Relaxed structures: Pnnm PtO2(100) on P63/mmc MoTe2(0001)

4 cells of PtO2(100) on 5 of MoTe2(0001), with [001] along [1-100]; the film is strained by −2.1% and −2.6% in the plane and +3.2% along its normal. The learned potential PET-MAD placed the film on the substrate, for up to three pairs of terminations. DFT then relaxed up to 6 Å on each side of the interface, with the rest of the substrate held and the rest of the film rigid, and the same atoms of each slab alone.

The interface (20 Mo, 80 O, 40 Pt and 40 Te atoms), relaxed in r2SCAN+rVV10:
180
Lattice="0 6.1415 0 -8.8645 -3.0708 0 0 0 64" pbc="T T F"
Te -7.097 -2.047 7.264
Te -5.324 1.024 7.264
Te -1.778 1.024 7.264
Te -3.551 4.094 7.264
Te -0.005 4.094 7.264
Mo -5.326 -1.023 9.054
Mo -7.099 2.048 9.054
Mo -3.553 2.048 9.054
Mo -0.007 2.048 9.054
Mo -1.78 5.119 9.054
Te -7.098 -2.047 10.847
Te -5.325 1.024 10.847
Te -1.779 1.024 10.847
Te -3.552 4.094 10.847
Te -0.006 4.094 10.847
Te -5.319 -1.024 14.325
Te -7.092 2.047 14.325
Te -3.546 2.047 14.325
Te 0 2.047 14.325
Te -1.773 5.118 14.325
Mo -7.092 -2.047 16.121
Mo -5.319 1.024 16.121
Mo -1.773 1.024 16.121
Mo -3.546 4.094 16.121
Mo 0 4.094 16.121
Te -5.319 -1.024 17.916
Te -7.092 2.047 17.916
Te -3.546 2.047 17.916
Te 0 2.047 17.916
Te -1.773 5.118 17.916
Te -7.092 -2.047 21.445
Te -5.319 1.024 21.445
Te -1.773 1.024 21.445
Te -3.546 4.094 21.445
Te 0 4.094 21.445
Mo -5.319 -1.024 23.24
Mo -7.092 2.047 23.24
Mo -3.546 2.047 23.24
Mo 0 2.047 23.24
Mo -1.773 5.118 23.24
Te -7.092 -2.047 25.036
Te -5.319 1.024 25.036
Te -1.773 1.024 25.036
Te -3.546 4.094 25.036
Te 0 4.094 25.036
Te -5.309 -1.029 28.641
Te -0.023 2.016 28.564
Te -7.09 2.078 28.59
Te -3.544 2.077 28.6
Te -1.777 5.153 28.658
Mo -8.838 0.949 30.346
Mo -7.143 -2 30.416
Mo -5.31 1.052 30.383
Mo -1.786 1.117 30.444
Mo -3.535 4.069 30.446
Te -7.139 2.053 32.087
Te -1.646 5.143 32.115
Te -5.28 -1.001 32.178
Te -3.657 2.063 32.263
Te -0.049 2.066 32.296
O -6.754 0.472 34.155
O -2.435 0.485 34.192
O -6.763 3.524 34.188
O -2.416 3.497 34.171
Pt -5.765 -1.074 34.892
Pt -1.324 1.992 34.871
Pt -1.402 5.065 34.87
Pt -5.744 1.998 34.973
O -0.218 0.443 35.505
O -0.212 3.544 35.501
O -4.632 0.467 35.554
O -4.631 3.529 35.558
O -6.865 -1.079 36.581
O -6.896 1.994 36.578
O -2.422 1.994 36.562
O -2.411 5.061 36.621
Pt -7.989 -2.612 37.188
Pt -7.988 0.455 37.187
Pt -3.526 0.457 37.207
Pt -3.527 3.529 37.208
O -4.613 -1.077 37.876
O -4.627 1.992 37.86
O -0.196 1.993 37.872
O -0.199 5.063 37.866
O -6.846 0.456 38.848
O -6.846 3.529 38.848
O -2.409 0.46 38.868
O -2.409 3.525 38.868
Pt -5.757 -1.078 39.515
Pt -5.758 1.992 39.513
Pt -1.321 1.992 39.522
Pt -1.322 5.063 39.52
O -4.663 0.457 40.17
O -0.231 0.457 40.17
O -4.663 3.527 40.17
O -0.231 3.527 40.17
O -6.878 -1.078 41.166
O -6.878 1.993 41.166
O -2.446 1.993 41.166
O -2.446 5.064 41.166
Pt -7.974 -2.613 41.83
Pt -7.974 0.458 41.83
Pt -3.542 0.458 41.83
Pt -3.542 3.529 41.83
O -4.641 -1.078 42.49
O -4.641 1.993 42.49
O -0.209 1.993 42.49
O -0.209 5.064 42.49
O -6.855 0.46 43.49
O -2.423 0.46 43.49
O -6.855 3.531 43.49
O -2.423 3.531 43.49
Pt -5.759 -1.077 44.152
Pt -5.759 1.994 44.152
Pt -1.327 1.994 44.152
Pt -1.327 5.065 44.152
O -4.663 0.457 44.816
O -0.231 0.457 44.816
O -4.663 3.527 44.816
O -0.231 3.527 44.816
O -6.878 -1.078 45.812
O -6.878 1.993 45.812
O -2.446 1.993 45.812
O -2.446 5.064 45.812
Pt -7.974 -2.613 46.475
Pt -7.974 0.458 46.475
Pt -3.542 0.458 46.475
Pt -3.542 3.529 46.475
O -4.641 -1.078 47.136
O -4.641 1.993 47.136
O -0.209 1.993 47.136
O -0.209 5.064 47.136
O -6.855 0.46 48.136
O -2.423 0.46 48.136
O -6.855 3.531 48.136
O -2.423 3.531 48.136
Pt -5.759 -1.077 48.798
Pt -5.759 1.994 48.798
Pt -1.327 1.994 48.798
Pt -1.327 5.065 48.798
O -4.663 0.457 49.462
O -0.231 0.457 49.462
O -4.663 3.527 49.462
O -0.231 3.527 49.462
O -6.878 -1.078 50.458
O -6.878 1.993 50.458
O -2.446 1.993 50.458
O -2.446 5.064 50.458
Pt -7.974 -2.613 51.121
Pt -7.974 0.458 51.121
Pt -3.542 0.458 51.121
Pt -3.542 3.529 51.121
O -4.63 -1.078 51.795
O -4.63 1.993 51.795
O -0.198 1.993 51.795
O -0.198 5.064 51.795
O -6.847 0.459 52.765
O -2.415 0.459 52.765
O -6.847 3.53 52.765
O -2.415 3.53 52.765
Pt -5.757 -1.076 53.451
Pt -5.757 1.994 53.451
Pt -1.325 1.994 53.451
Pt -1.325 5.065 53.451
O -4.636 0.459 54.112
O -0.204 0.459 54.112
O -4.636 3.53 54.112
O -0.204 3.53 54.112
O -6.857 -1.077 55.105
O -6.857 1.994 55.105
O -2.425 1.994 55.105
O -2.425 5.065 55.105
Pt -7.976 -2.612 55.761
Pt -7.976 0.459 55.761
Pt -3.543 0.459 55.761
Pt -3.543 3.53 55.761
O -8.801 -1.076 56.65
O -4.369 -1.076 56.65
O -8.801 1.995 56.65
O -4.369 1.995 56.65

The strained slab of Pnnm PtO2(100) alone (80 O and 40 Pt atoms), relaxed in r2SCAN+rVV10:
120
Lattice="0 6.1415 0 -8.8645 -3.0708 0 0 0 35.84" pbc="T T F"
O -6.547 0.452 6.538
O -2.114 0.452 6.537
O -6.547 3.523 6.538
O -2.114 3.523 6.537
Pt -5.791 -1.083 7.48
Pt -5.791 1.988 7.48
Pt -1.358 1.988 7.48
Pt -1.358 5.058 7.48
O -4.678 0.452 8.15
O -0.246 0.452 8.149
O -4.678 3.523 8.15
O -0.245 3.523 8.149
O -6.906 -1.084 9.147
O -6.907 1.987 9.147
O -2.474 1.987 9.148
O -2.474 5.058 9.148
Pt -8.005 -2.619 9.798
Pt -8.005 0.452 9.797
Pt -3.572 0.452 9.798
Pt -3.572 3.522 9.797
O -4.648 -1.084 10.48
O -4.648 1.987 10.48
O -0.216 1.987 10.48
O -0.216 5.058 10.48
O -6.871 0.452 11.455
O -2.438 0.452 11.455
O -6.871 3.523 11.455
O -2.438 3.523 11.455
Pt -5.786 -1.083 12.12
Pt -5.786 1.987 12.12
Pt -1.354 1.987 12.12
Pt -1.354 5.058 12.12
O -4.694 0.452 12.774
O -0.262 0.452 12.774
O -4.694 3.523 12.774
O -0.262 3.522 12.774
O -6.909 -1.083 13.77
O -6.909 1.988 13.77
O -2.476 1.988 13.77
O -2.476 5.059 13.77
Pt -8.005 -2.618 14.433
Pt -8.005 0.453 14.433
Pt -3.573 0.453 14.433
Pt -3.573 3.524 14.433
O -4.672 -1.083 15.094
O -4.672 1.988 15.094
O -0.24 1.988 15.094
O -0.24 5.059 15.094
O -6.886 0.455 16.093
O -2.454 0.455 16.093
O -6.886 3.526 16.093
O -2.454 3.526 16.093
Pt -5.79 -1.082 16.756
Pt -5.79 1.989 16.756
Pt -1.358 1.989 16.756
Pt -1.358 5.06 16.756
O -4.694 0.452 17.42
O -0.262 0.452 17.42
O -4.694 3.523 17.42
O -0.262 3.522 17.42
O -6.909 -1.083 18.415
O -6.909 1.988 18.415
O -2.476 1.988 18.415
O -2.476 5.059 18.415
Pt -8.005 -2.618 19.079
Pt -8.005 0.453 19.079
Pt -3.573 0.453 19.079
Pt -3.573 3.524 19.079
O -4.672 -1.083 19.739
O -4.672 1.988 19.739
O -0.24 1.988 19.739
O -0.24 5.059 19.739
O -6.886 0.455 20.739
O -2.454 0.455 20.739
O -6.886 3.526 20.739
O -2.454 3.526 20.739
Pt -5.79 -1.082 21.401
Pt -5.79 1.989 21.401
Pt -1.358 1.989 21.401
Pt -1.358 5.06 21.401
O -4.694 0.452 22.065
O -0.262 0.452 22.065
O -4.694 3.523 22.065
O -0.262 3.522 22.065
O -6.909 -1.083 23.061
O -6.909 1.988 23.061
O -2.476 1.988 23.061
O -2.476 5.059 23.061
Pt -8.005 -2.618 23.724
Pt -8.005 0.453 23.724
Pt -3.573 0.453 23.724
Pt -3.573 3.524 23.724
O -4.661 -1.083 24.398
O -4.661 1.988 24.398
O -0.228 1.988 24.398
O -0.228 5.059 24.398
O -6.878 0.454 25.369
O -2.445 0.454 25.369
O -6.878 3.525 25.369
O -2.445 3.525 25.369
Pt -5.788 -1.081 26.055
Pt -5.788 1.989 26.055
Pt -1.356 1.989 26.055
Pt -1.356 5.06 26.055
O -4.667 0.454 26.716
O -0.234 0.454 26.716
O -4.667 3.525 26.716
O -0.234 3.525 26.716
O -6.888 -1.081 27.709
O -6.888 1.989 27.709
O -2.456 1.989 27.709
O -2.456 5.06 27.709
Pt -8.006 -2.617 28.364
Pt -8.006 0.454 28.364
Pt -3.574 0.454 28.364
Pt -3.574 3.525 28.364
O -8.832 -1.081 29.253
O -4.4 -1.081 29.253
O -8.832 1.99 29.253
O -4.4 1.99 29.253
